Relaxed structures from a DFT study of the coincidence interface of Si-terminated CoSi2(111) with Ru(0001)

They can include metastable forms and reference structures, such as a clean host or a free molecule. Learned potentials proposed many of the starting structures, and made any amorphous part.

A slab (Co23Ru52Si46), relaxed in r2SCAN with the first 13 atoms held:
121
Lattice="9.3964 3.255 0 -7.5171 6.51 0 0 0 28.8769" pbc="T T F"
Ru 0 0 22.877
Ru -1.59 2.253 22.877
Ru 1.156 2.504 22.877
Ru 3.903 2.754 22.877
Ru 6.65 3.005 22.877
Ru -3.18 4.507 22.877
Ru -0.434 4.757 22.877
Ru 2.313 5.008 22.877
Ru 5.06 5.258 22.877
Ru -4.77 6.76 22.877
Ru -2.024 7.011 22.877
Ru 0.723 7.261 22.877
Ru 3.469 7.512 22.877
Si -0.35 0.992 6.477
Si -2.277 4.223 6.543
Si 1.491 4.235 6.503
Si 5.241 4.262 6.502
Si -4.135 7.513 6.515
Si -0.395 7.458 6.505
Si 3.364 7.465 6.52
Co 7.142 3.153 7.085
Co -0.375 3.153 7.168
Co 3.366 3.181 7.182
Co -5.99 6.392 7.153
Co -2.281 6.383 7.205
Co 1.484 6.383 7.2
Co 5.225 6.409 7.254
Si -2.255 2.054 7.88
Si 1.503 2.057 7.929
Si 5.264 2.078 7.856
Si 1.494 8.578 7.863
Si -4.147 5.315 8
Si -0.391 5.309 7.969
Si 3.352 5.321 8.012
Si -0.353 3.143 9.439
Si 3.362 3.171 9.447
Si 7.153 3.179 9.352
Si -6.001 6.396 9.424
Si -2.271 6.404 9.457
Si 1.484 6.398 9.461
Si 5.199 6.409 9.511
Co 5.262 2.104 10.14
Co 1.515 8.623 10.15
Co 1.504 2.017 10.247
Co -2.266 2.086 10.179
Co -4.174 5.31 10.446
Co -0.39 5.3 10.353
Co 3.319 5.328 10.431
Si -2.269 4.217 10.874
Si -4.094 7.54 10.918
Si -0.388 7.548 10.856
Si -0.391 0.997 10.955
Si 5.326 4.23 10.959
Si 1.534 4.074 11.098
Si 3.279 7.499 11.054
Si 5.377 2.13 12.412
Si -2.198 2.367 12.405
Si 1.376 8.552 12.394
Si 1.606 1.795 12.509
Si 3.631 4.874 12.624
Si 0.139 5.312 12.558
Si -4.408 5.189 12.752
Co 2.115 6.445 12.965
Co -2.068 5.012 13.087
Co -0.708 0.849 13.228
Co -3.831 7.366 13.181
Co -0.421 7.417 13.171
Co 5.656 4.208 13.315
Co 1.722 3.855 13.506
Si 3.758 2.852 14.387
Co -1.906 2.549 14.592
Si 6.974 2.984 14.586
Co 3.803 7.576 14.567
Si 0.486 2.253 14.659
Si -2.062 6.817 14.66
Si -0.467 4.509 14.762
Si 0.981 7.178 14.833
Si 2.087 9.502 14.849
Si -3.223 4.436 14.894
Si 2.434 5.351 14.931
Si 5.071 5.59 14.87
Si -4.922 6.528 14.855
Ru 5.209 3.665 16.342
Ru 2.412 3.423 16.433
Ru -3.488 7.709 16.4
Ru -0.724 7.918 16.413
Ru 1.279 0.953 16.592
Ru 7.945 3.977 16.594
Ru 0.817 5.658 16.646
Ru -0.373 3.143 16.718
Ru -1.887 5.426 16.66
Ru 2.075 8.129 16.709
Ru -3.01 2.918 16.831
Ru -4.631 5.147 16.792
Ru 3.657 5.99 16.762
Ru 3.895 2.767 18.617
Ru 1.183 2.529 18.74
Ru 6.644 2.99 18.657
Ru -2.035 7.051 18.711
Ru -1.583 2.217 18.84
Ru 9.376 3.26 18.758
Ru -3.168 4.535 18.836
Ru -0.446 4.758 18.806
Ru 2.318 4.979 18.758
Ru 5.058 5.201 18.794
Ru -4.758 6.802 18.764
Ru 0.691 7.258 18.75
Ru 3.47 7.519 18.853
Ru 1.301 0.93 20.849
Ru 2.476 3.412 20.849
Ru 5.202 3.636 20.847
Ru -3.465 7.706 20.836
Ru -0.738 7.939 20.839
Ru -3.037 2.91 20.876
Ru -0.272 3.171 20.865
Ru 7.937 3.893 20.867
Ru -4.623 5.2 20.885
Ru -1.875 5.456 20.869
Ru 0.869 5.673 20.857
Ru 3.612 5.9 20.873
Ru 2.003 8.185 20.876

A slab (Co21Ru52Si42), relaxed in r2SCAN with the first 13 atoms held:
115
Lattice="9.3964 3.255 0 -7.5171 6.51 0 0 0 28.8769" pbc="T T F"
Ru -1.601 2.257 22.877
Ru 1.145 2.507 22.877
Ru 3.892 2.758 22.877
Ru 6.639 3.008 22.877
Ru 9.385 3.258 22.877
Ru -3.191 4.51 22.877
Ru -0.445 4.761 22.877
Ru 2.302 5.011 22.877
Ru 5.049 5.261 22.877
Ru -4.782 6.764 22.877
Ru -2.035 7.014 22.877
Ru 0.712 7.265 22.877
Ru 3.458 7.515 22.877
Si 1.882 1.086 7.21
Si -3.772 4.349 7.201
Si -0.015 4.338 7.201
Si 3.747 4.343 7.175
Si 7.501 4.357 7.21
Si -1.884 7.598 7.201
Si 1.859 7.587 7.21
Co -1.908 3.268 7.887
Co 1.88 3.253 7.852
Co 5.625 3.271 7.852
Co 9.385 3.258 7.854
Co -3.753 6.524 7.887
Co -0.011 6.493 7.887
Co 3.737 6.506 7.852
Si -0.012 2.177 8.601
Si -5.646 5.427 8.601
Si -0.014 8.681 8.601
Si 3.761 2.183 8.671
Si -1.89 5.428 8.687
Si 1.87 5.412 8.671
Si 5.612 5.435 8.671
Si 1.907 3.25 10.131
Si 5.614 3.296 10.131
Si 9.385 3.258 10.126
Si 3.721 6.484 10.131
Si -1.936 3.276 10.164
Si -3.731 6.544 10.164
Si -0.004 6.465 10.164
Co -0.015 2.219 10.9
Co -5.607 5.409 10.9
Co -0.049 8.657 10.9
Co 3.796 2.215 11.015
Co -1.89 5.428 11.022
Co 1.88 5.365 11.015
Co 5.566 5.449 11.015
Si 1.879 1.098 11.588
Si 7.492 4.349 11.588
Si 1.871 7.584 11.588
Si -3.74 4.331 11.823
Si -0.015 4.375 11.823
Si -1.916 7.579 11.823
Si 3.747 4.343 11.881
Si -0.048 2.256 13.15
Si -5.559 5.42 13.15
Si -0.064 8.61 13.15
Si 3.753 2.205 13.303
Si -1.89 5.428 13.282
Si 1.893 5.407 13.303
Si 5.596 5.417 13.303
Co 1.786 1.085 13.817
Co 7.55 4.274 13.817
Co 1.906 7.671 13.817
Co -3.654 4.31 14.289
Co -0.04 4.46 14.289
Co -1.977 7.515 14.289
Co 3.747 4.343 14.449
Si 1.689 3.092 14.744
Si 5.86 3.186 14.744
Si 3.693 6.752 14.744
Si -1.783 3.042 14.766
Si 9.385 3.258 14.759
Si -4.011 6.528 14.766
Si 0.122 6.715 14.766
Ru -1.89 5.428 16.162
Ru 1.344 0.964 16.544
Ru 7.876 3.951 16.544
Ru 2.023 8.115 16.544
Ru -0.243 3.214 16.649
Ru -4.631 5.109 16.649
Ru -0.797 7.962 16.649
Ru -3.127 2.974 16.699
Ru 0.854 5.585 16.699
Ru -3.398 7.726 16.699
Ru 2.542 3.465 16.822
Ru 5.111 3.739 16.822
Ru 3.589 5.826 16.822
Ru -1.602 2.26 18.706
Ru 9.385 3.258 18.67
Ru -3.17 4.537 18.721
Ru -0.478 4.766 18.721
Ru -4.778 6.763 18.706
Ru -2.023 6.982 18.721
Ru 0.709 7.262 18.706
Ru 1.136 2.469 18.756
Ru 3.906 2.725 18.85
Ru 6.677 3.019 18.756
Ru 2.266 5.016 18.85
Ru 5.07 5.29 18.85
Ru 3.43 7.543 18.756
Ru 1.285 0.898 20.835
Ru 7.962 3.933 20.835
Ru -1.89 5.428 20.85
Ru 1.995 8.199 20.835
Ru -3.018 2.945 20.869
Ru -0.308 3.172 20.852
Ru 2.434 3.403 20.871
Ru 5.218 3.676 20.871
Ru -4.636 5.186 20.852
Ru 0.824 5.693 20.869
Ru 3.59 5.951 20.871
Ru -3.477 7.647 20.869
Ru -0.727 7.927 20.852

A slab (Co21Ru52Si42), relaxed in r2SCAN with the first 13 atoms held:
115
Lattice="9.3964 3.255 0 -7.5171 6.51 0 0 0 28.8769" pbc="T T F"
Ru -1.596 2.254 22.877
Ru 1.151 2.505 22.877
Ru 3.898 2.755 22.877
Ru 6.644 3.005 22.877
Ru 9.391 3.256 22.877
Ru -3.186 4.508 22.877
Ru -0.439 4.758 22.877
Ru 2.307 5.008 22.877
Ru 5.054 5.259 22.877
Ru -4.776 6.761 22.877
Ru -2.029 7.012 22.877
Ru 0.717 7.262 22.877
Ru 3.464 7.512 22.877
Si 1.295 0.919 7.145
Si -4.355 4.187 7.15
Si 3.17 4.156 7.15
Si 6.951 4.179 7.15
Si -0.607 4.166 7.152
Si 1.314 7.413 7.152
Si -2.458 7.453 7.152
Co -2.497 3.096 7.833
Co 1.275 3.079 7.802
Co 5.077 3.114 7.833
Co 8.831 3.076 7.802
Co -0.584 6.344 7.808
Co 3.185 6.311 7.833
Co -4.341 6.366 7.802
Si -0.608 2 8.585
Si 3.183 2.026 8.585
Si 1.287 5.247 8.599
Si -2.469 5.272 8.599
Si -0.569 8.512 8.599
Si 3.19 8.495 8.585
Si 5.054 5.259 8.681
Si -2.512 3.123 10.113
Si 1.246 3.076 10.073
Si 5.108 3.114 10.113
Si -0.584 6.344 10.081
Si 3.17 6.285 10.113
Si -4.329 6.394 10.073
Si 1.332 9.562 10.073
Co -0.671 1.968 10.898
Co 3.187 2.097 10.898
Co 1.256 5.212 10.918
Co -2.484 5.316 10.918
Co -0.524 8.503 10.918
Co 3.249 8.456 10.898
Co 5.054 5.259 11.088
Si 1.295 0.919 11.524
Si -0.651 4.157 11.666
Si 1.344 7.379 11.666
Si -2.444 7.496 11.666
Si 6.887 4.098 11.837
Si -4.254 4.172 11.837
Si 3.132 4.251 11.837
Si -0.532 1.987 13.087
Si 3.135 1.968 13.087
Si 1.112 5.198 13.148
Si -2.424 5.448 13.148
Si -0.439 8.386 13.148
Si 3.163 8.567 13.087
Si 5.054 5.259 13.385
Co 1.295 0.919 13.789
Co -0.775 4.125 14.067
Co 1.433 7.287 14.067
Co -2.409 7.619 14.067
Co 6.601 3.674 14.375
Co -3.743 4.136 14.375
Co 2.908 4.712 14.375
Si 1.211 2.977 14.746
Si -0.584 6.344 14.709
Si -4.397 6.473 14.746
Si 1.434 9.581 14.746
Si -2.142 2.502 14.837
Si 4.385 3.104 14.837
Si 3.522 6.915 14.837
Ru 1.295 0.919 16.5
Ru -1.906 5.362 16.543
Ru 0.927 5.69 16.543
Ru -0.773 7.98 16.543
Ru -0.342 3.181 16.62
Ru -3.444 7.716 16.62
Ru 2.035 8.135 16.62
Ru 2.496 3.46 16.689
Ru 7.891 3.943 16.689
Ru -4.621 5.119 16.689
Ru -3.15 2.987 16.816
Ru 5.309 3.735 16.816
Ru 3.606 5.8 16.816
Ru 1.138 2.481 18.707
Ru -0.446 4.772 18.671
Ru -7.496 6.512 18.707
Ru -4.79 6.784 18.707
Ru -2.014 7.011 18.671
Ru 0.709 7.249 18.671
Ru -1.586 2.268 18.781
Ru 3.904 2.739 18.781
Ru 6.684 2.97 18.806
Ru -3.176 4.56 18.806
Ru 2.257 4.991 18.806
Ru 3.447 7.514 18.781
Ru 5.054 5.259 18.871
Ru 1.295 0.919 20.833
Ru -0.281 3.184 20.849
Ru -3.472 7.662 20.849
Ru 2.002 8.186 20.849
Ru -3.027 2.942 20.877
Ru 2.441 3.4 20.853
Ru 5.209 3.651 20.877
Ru 7.971 3.925 20.853
Ru -4.646 5.197 20.853
Ru -1.866 5.443 20.852
Ru 0.837 5.684 20.852
Ru 3.584 5.929 20.877
Ru -0.723 7.904 20.852

A slab (Co22Ru52Si44), relaxed in r2SCAN with the first 13 atoms held:
118
Lattice="9.3964 3.255 0 -7.5171 6.51 0 0 0 28.8769" pbc="T T F"
Ru 0 0 22.877
Ru -1.59 2.253 22.877
Ru 1.156 2.504 22.877
Ru 3.903 2.754 22.877
Ru 6.65 3.005 22.877
Ru -3.18 4.507 22.877
Ru -0.434 4.757 22.877
Ru 2.313 5.008 22.877
Ru 5.06 5.258 22.877
Ru -4.77 6.76 22.877
Ru -2.024 7.011 22.877
Ru 0.723 7.261 22.877
Ru 3.469 7.512 22.877
Si -1.785 3.896 6.832
Si -3.682 7.158 6.85
Si 0.09 7.179 6.841
Si 3.863 7.159 6.835
Si 0.098 0.659 6.863
Si 1.972 3.917 6.861
Si 5.738 3.878 6.868
Co 0.093 2.832 7.533
Co 3.846 2.81 7.53
Co -5.557 6.068 7.536
Co -1.793 6.07 7.468
Co 1.976 6.107 7.508
Co 5.743 6.051 7.48
Co 7.633 2.826 7.567
Si -1.778 1.741 8.32
Si 1.965 1.733 8.31
Si -3.664 4.972 8.256
Si 0.1 5.013 8.279
Si 3.844 4.994 8.275
Si -1.78 8.235 8.282
Si 1.978 8.248 8.373
Si -1.8 6.065 9.743
Si 5.723 6.057 9.747
Si 0.093 2.844 9.804
Si 3.843 2.813 9.795
Si 7.63 2.811 9.831
Si -5.555 6.068 9.801
Si 1.966 6.109 9.791
Co 1.944 1.725 10.64
Co -3.676 4.959 10.574
Co 0.088 5.041 10.591
Co 3.84 5.013 10.582
Co -1.758 8.198 10.59
Co -1.788 1.758 10.684
Co 1.985 8.262 10.756
Si 5.682 3.858 11.283
Si -1.739 3.958 11.306
Si -3.65 7.19 11.335
Si 1.978 3.906 11.356
Si 0.149 0.625 11.47
Si 3.833 7.146 11.459
Si 0.128 7.2 11.49
Si -3.809 5.17 12.742
Si 7.684 4.525 12.83
Si 3.809 4.979 12.83
Si 0.229 5.076 12.752
Si -1.76 8.198 12.84
Si 1.97 1.737 12.892
Si 2.04 8.218 13.116
Co -2.795 3.166 13.235
Co 5.675 3.832 13.548
Co 1.957 3.964 13.687
Co -3.665 7.2 13.655
Co 4.069 7.161 13.913
Co 0.184 7.052 13.96
Co 0.002 0.612 14.141
Si 7.376 2.716 14.639
Si 3.847 2.808 14.559
Si 2.165 6.031 14.586
Si -5.47 6.199 14.603
Co -0.638 4.565 14.657
Si -1.829 6.701 14.839
Si -1.532 2.403 14.929
Si 0.877 2.579 14.936
Si 5.161 5.454 14.937
Si -3.075 4.533 14.954
Ru 2.471 3.462 16.521
Ru 5.251 3.623 16.471
Ru -3.495 7.66 16.473
Ru 1.259 0.865 16.631
Ru 8.019 3.918 16.642
Ru -4.685 5.134 16.611
Ru 0.805 5.686 16.573
Ru 3.561 5.991 16.612
Ru -0.674 7.908 16.617
Ru 2.015 8.19 16.674
Ru -3.008 2.909 16.801
Ru -0.31 3.237 16.845
Ru -1.863 5.389 16.805
Ru 3.912 2.748 18.653
Ru 6.638 3.01 18.71
Ru 2.298 4.996 18.695
Ru -4.746 6.768 18.699
Ru 0.734 7.254 18.721
Ru 3.458 7.507 18.741
Ru -1.579 2.216 18.839
Ru 1.208 2.497 18.768
Ru -3.219 4.516 18.833
Ru 5.026 5.215 18.772
Ru -2.051 7.055 18.754
Ru 1.891 9.748 18.754
Ru -0.406 4.795 18.862
Ru 2.481 3.428 20.85
Ru 5.199 3.647 20.845
Ru -3.483 7.693 20.848
Ru -0.726 7.934 20.848
Ru 1.315 0.916 20.851
Ru -3.051 2.904 20.868
Ru -0.268 3.168 20.875
Ru 7.947 3.9 20.867
Ru -4.644 5.188 20.863
Ru -1.896 5.446 20.871
Ru 0.894 5.689 20.867
Ru 3.604 5.917 20.851
Ru 2.02 8.174 20.853

A periodic cell (Co35Ru52Si70), relaxed in r2SCAN with the first 34 atoms held:
157
Lattice="9.3964 3.255 0 -7.5171 6.51 0 5.6379 -1.085 23.7908" pbc="T T T"
Si -1.845 3.035 0.642
Si 1.756 3.073 0.615
Si 5.844 3.249 0.615
Si 9.387 3.256 0.625
Si -3.981 6.584 0.642
Si 0.161 6.659 0.642
Si 3.648 6.701 0.615
Co -1.888 5.426 0.945
Co 3.824 2.242 1.104
Co 1.894 5.326 1.104
Co 5.53 5.455 1.104
Co -0.041 2.118 1.511
Co -5.677 5.48 1.511
Co 0.053 8.68 1.511
Si 3.75 4.341 2.076
Si -3.74 4.354 2.064
Si -0.034 4.358 2.064
Si -1.89 7.566 2.064
Si 1.891 1.134 2.21
Si 7.456 4.335 2.21
Si 1.902 7.554 2.21
Ru 3.913 2.854 22.349
Ru 2.381 4.943 22.349
Ru 4.955 5.225 22.349
Ru 8.29 0.727 22.5
Ru 10.892 0.975 22.458
Ru 6.66 3.094 22.458
Ru 12.127 3.57 22.5
Ru 7.746 5.471 22.5
Ru 10.611 5.699 22.458
Ru 5.479 0.575 22.612
Ru -0.376 4.726 22.612
Ru 6.146 7.721 22.612
Ru 9.387 3.256 23.075
Si 3.771 2.183 3.548
Si -1.888 5.426 3.504
Si 1.87 5.401 3.548
Si 5.608 5.438 3.548
Si -0.011 2.171 3.74
Si 7.509 2.169 3.74
Si 3.75 8.683 3.74
Co 3.75 4.341 4.337
Co -3.723 4.329 4.351
Co -0.022 4.386 4.351
Co -1.921 7.563 4.351
Co 1.912 1.112 4.453
Co 7.465 4.364 4.453
Co 1.872 7.547 4.453
Si 5.597 3.233 5.162
Si -1.873 3.281 5.195
Si 1.866 3.295 5.162
Si 9.387 3.256 5.193
Si -3.753 6.485 5.195
Si -0.038 6.511 5.195
Si 3.786 6.495 5.162
Si 1.88 1.085 6.739
Si -3.764 4.339 6.688
Si -0.009 4.345 6.688
Si 3.75 4.341 6.668
Si 7.504 4.35 6.739
Si -1.892 7.594 6.688
Si 1.865 7.588 6.739
Co -1.891 3.269 7.493
Co 1.881 3.265 7.457
Co 5.616 3.26 7.457
Co 9.387 3.256 7.475
Co -3.755 6.506 7.493
Co -0.019 6.502 7.493
Co 3.752 6.497 7.457
Si -0.004 2.179 8.21
Si 7.499 2.171 8.21
Si 3.754 8.672 8.21
Si 3.753 2.173 8.261
Si -1.888 5.426 8.282
Si 1.87 5.422 8.261
Si 5.625 5.428 8.261
Si -1.924 3.272 9.787
Si 1.9 3.255 9.755
Si 5.615 3.282 9.755
Si 9.387 3.256 9.757
Si -3.736 6.534 9.787
Si -0.005 6.472 9.787
Si 3.734 6.486 9.755
Co 7.467 2.145 10.497
Co -0.011 2.22 10.497
Co 3.793 8.658 10.497
Co 3.782 2.204 10.599
Co -1.888 5.426 10.612
Co 1.883 5.381 10.599
Co 5.584 5.438 10.599
Si 1.869 1.088 11.209
Si 7.507 4.339 11.209
Si 1.873 7.596 11.209
Si 5.608 1.074 11.402
Si 3.75 4.341 11.446
Si -0.009 4.365 11.402
Si 5.65 7.584 11.402
Si 7.487 2.122 12.74
Si -0.041 2.214 12.74
Si 3.803 8.687 12.74
Si 3.751 2.201 12.885
Si -1.888 5.426 12.874
Si 1.895 5.409 12.885
Si 5.602 5.413 12.885
Co 1.807 1.087 13.439
Co 7.538 4.286 13.439
Co 1.903 7.65 13.439
Co 5.554 1.015 13.846
Co -0.033 4.441 13.846
Co 5.728 7.567 13.846
Co 3.75 4.341 14.004
Si 3.534 0.008 14.335
Si 1.7 3.108 14.308
Si 5.842 3.182 14.308
Si 9.387 3.256 14.325
Si 7.61 6.32 14.335
Si 0.106 6.694 14.335
Si 3.706 6.733 14.308
Ru -1.888 5.426 15.667
Ru 9.537 1.596 16.129
Ru 7.875 3.956 16.129
Ru 10.75 4.216 16.129
Ru 6.726 1.445 16.24
Ru -0.247 3.211 16.24
Ru 4.769 8.367 16.24
Ru 4.125 1.198 16.283
Ru 0.84 5.588 16.283
Ru 6.284 6.238 16.283
Ru 2.544 3.456 16.392
Ru 5.119 3.739 16.392
Ru 3.586 5.828 16.392
Ru 9.387 3.256 18.246
Ru 5.509 0.453 18.329
Ru 8.221 0.752 18.291
Ru 1.119 2.448 18.314
Ru 6.704 3.01 18.314
Ru 12.14 3.498 18.291
Ru -0.497 4.761 18.329
Ru 7.802 5.518 18.291
Ru 3.425 7.565 18.314
Ru 6.237 7.808 18.329
Ru 3.92 2.701 18.402
Ru 2.244 5.013 18.402
Ru 5.085 5.309 18.402
Ru 2.414 3.373 20.338
Ru 5.256 3.669 20.338
Ru 3.579 5.981 20.338
Ru 4.074 1.116 20.426
Ru 6.795 1.42 20.45
Ru 9.507 1.719 20.411
Ru 12.273 1.929 20.45
Ru 7.996 3.921 20.411
Ru 10.659 4.129 20.411
Ru 0.795 5.672 20.426
Ru 6.38 6.234 20.426
Ru 9.094 6.419 20.45
Ru -1.888 5.426 20.495

A slab (Co35Ru52Si70), relaxed in r2SCAN with the first 34 atoms held:
157
Lattice="9.3964 3.255 0 -7.5171 6.51 0 0 0 35.4583" pbc="T T F"
Ru 3.912 2.855 13.182
Ru 2.38 4.944 13.182
Ru 4.955 5.226 13.182
Ru -1.651 2.217 13.333
Ru 1.214 2.445 13.291
Ru 6.659 3.095 13.291
Ru -4.788 6.826 13.333
Ru 0.772 7.238 13.333
Ru 3.374 7.486 13.291
Ru -3.251 4.467 13.445
Ru -0.377 4.727 13.445
Ru -2.039 7.086 13.445
Ru 9.387 3.257 13.908
Si -0.111 2.362 15.238
Si -5.432 5.42 15.238
Si -1.889 5.427 15.249
Si -0.124 8.499 15.238
Si 3.792 1.951 15.266
Si 1.656 5.5 15.266
Si 5.798 5.575 15.266
Co 3.749 4.342 15.568
Co 1.771 1.116 15.728
Co 7.531 4.242 15.728
Co 1.944 7.668 15.728
Co -3.706 4.341 16.134
Co -0.04 4.396 16.134
Co -1.921 7.544 16.134
Si 1.897 3.27 16.688
Si 5.603 3.274 16.688
Si 9.387 3.257 16.7
Si 3.747 6.482 16.688
Si -1.857 3.215 16.834
Si -3.821 6.506 16.834
Si 0.011 6.56 16.834
Ru 1.296 0.911 7.108
Ru -3.041 2.942 7.121
Ru -0.307 3.169 7.125
Ru 2.444 3.413 7.108
Ru 5.205 3.676 7.108
Ru 7.946 3.933 7.108
Ru -4.636 5.185 7.125
Ru -1.889 5.427 7.128
Ru 0.839 5.672 7.121
Ru 3.597 5.936 7.108
Ru -3.465 7.666 7.121
Ru -0.725 7.926 7.125
Ru 2.004 8.181 7.108
Ru -1.594 2.258 9.144
Ru 1.122 2.483 9.122
Ru 3.91 2.737 9.118
Ru 6.672 2.996 9.122
Ru 9.387 3.257 9.138
Ru 2.279 5.005 9.118
Ru 5.058 5.284 9.118
Ru -4.781 6.755 9.144
Ru 0.708 7.267 9.144
Ru 3.452 7.546 9.122
Ru -3.185 4.533 9.166
Ru -0.467 4.751 9.166
Ru -2.015 6.996 9.166
Ru 2.429 3.394 11.148
Ru 5.229 3.673 11.148
Ru 3.588 5.958 11.148
Ru -3.041 2.96 11.24
Ru 0.823 5.662 11.24
Ru -3.449 7.658 11.24
Ru 1.266 0.891 11.267
Ru -0.297 3.168 11.287
Ru 7.978 3.917 11.267
Ru -4.642 5.177 11.287
Ru -1.889 5.427 11.329
Ru -0.729 7.935 11.287
Ru 2.002 8.217 11.267
Si 3.749 4.342 18.123
Si 1.848 1.097 18.171
Si 7.509 4.318 18.171
Si 1.889 7.61 18.171
Si -3.767 4.338 18.361
Si -0.007 4.345 18.361
Si -1.894 7.598 18.361
Co 1.917 3.243 18.976
Co 5.616 3.304 18.976
Co 9.387 3.257 18.968
Co 3.713 6.478 18.976
Co -1.883 3.211 19.081
Co -3.811 6.53 19.081
Co 0.027 6.54 19.081
Si 0.027 2.158 19.788
Si 3.767 2.193 19.811
Si -5.678 5.402 19.788
Si -1.889 5.427 19.82
Si 1.878 5.4 19.811
Si 5.601 5.432 19.811
Si -0.016 8.721 19.788
Si 1.878 3.252 21.31
Si 5.628 3.267 21.31
Si 9.387 3.257 21.299
Si 3.74 6.507 21.31
Si -1.888 3.254 21.367
Si -3.771 6.512 21.367
Si -0.008 6.514 21.367
Co 0.003 2.165 22.085
Co 3.757 2.179 22.106
Co -5.66 5.42 22.085
Co -1.889 5.427 22.112
Co 1.872 5.416 22.106
Co 5.618 5.43 22.106
Co -0.01 8.696 22.085
Si 1.874 1.082 22.853
Si -3.776 4.344 22.862
Si -0.008 4.334 22.862
Si 3.749 4.342 22.862
Si 7.509 4.348 22.853
Si -1.883 7.603 22.862
Si 1.863 7.595 22.853
Si -0.005 2.169 24.396
Si 3.753 2.172 24.409
Si -5.652 5.424 24.396
Si -1.889 5.427 24.411
Si 1.868 5.423 24.409
Si 5.626 5.43 24.409
Si -0.01 8.687 24.396
Co 1.873 1.084 25.155
Co -3.772 4.345 25.161
Co -0.011 4.337 25.161
Co 3.749 4.342 25.162
Co 7.508 4.347 25.155
Co -1.884 7.598 25.161
Co 1.865 7.595 25.155
Si 1.869 3.253 25.944
Si 5.631 3.258 25.944
Si 9.387 3.257 25.936
Si 3.746 6.514 25.944
Si -1.892 3.259 25.95
Si -3.765 6.513 25.95
Si -0.01 6.508 25.95
Si 1.871 1.086 27.461
Si -3.768 4.343 27.464
Si -0.011 4.342 27.464
Si 3.749 4.342 27.466
Si 7.508 4.344 27.461
Si -1.888 7.596 27.464
Si 1.868 7.596 27.461
Co -1.889 3.257 28.237
Co 1.87 3.255 28.229
Co 5.629 3.259 28.229
Co 9.387 3.257 28.221
Co -3.768 6.512 28.237
Co -0.009 6.512 28.237
Co 3.747 6.512 28.229
Si -0.009 2.171 28.883
Si 3.751 2.172 28.884
Si -5.649 5.427 28.883
Si -1.889 5.427 28.889
Si 1.868 5.425 28.884
Si 5.627 5.428 28.884
Si -0.009 8.683 28.883
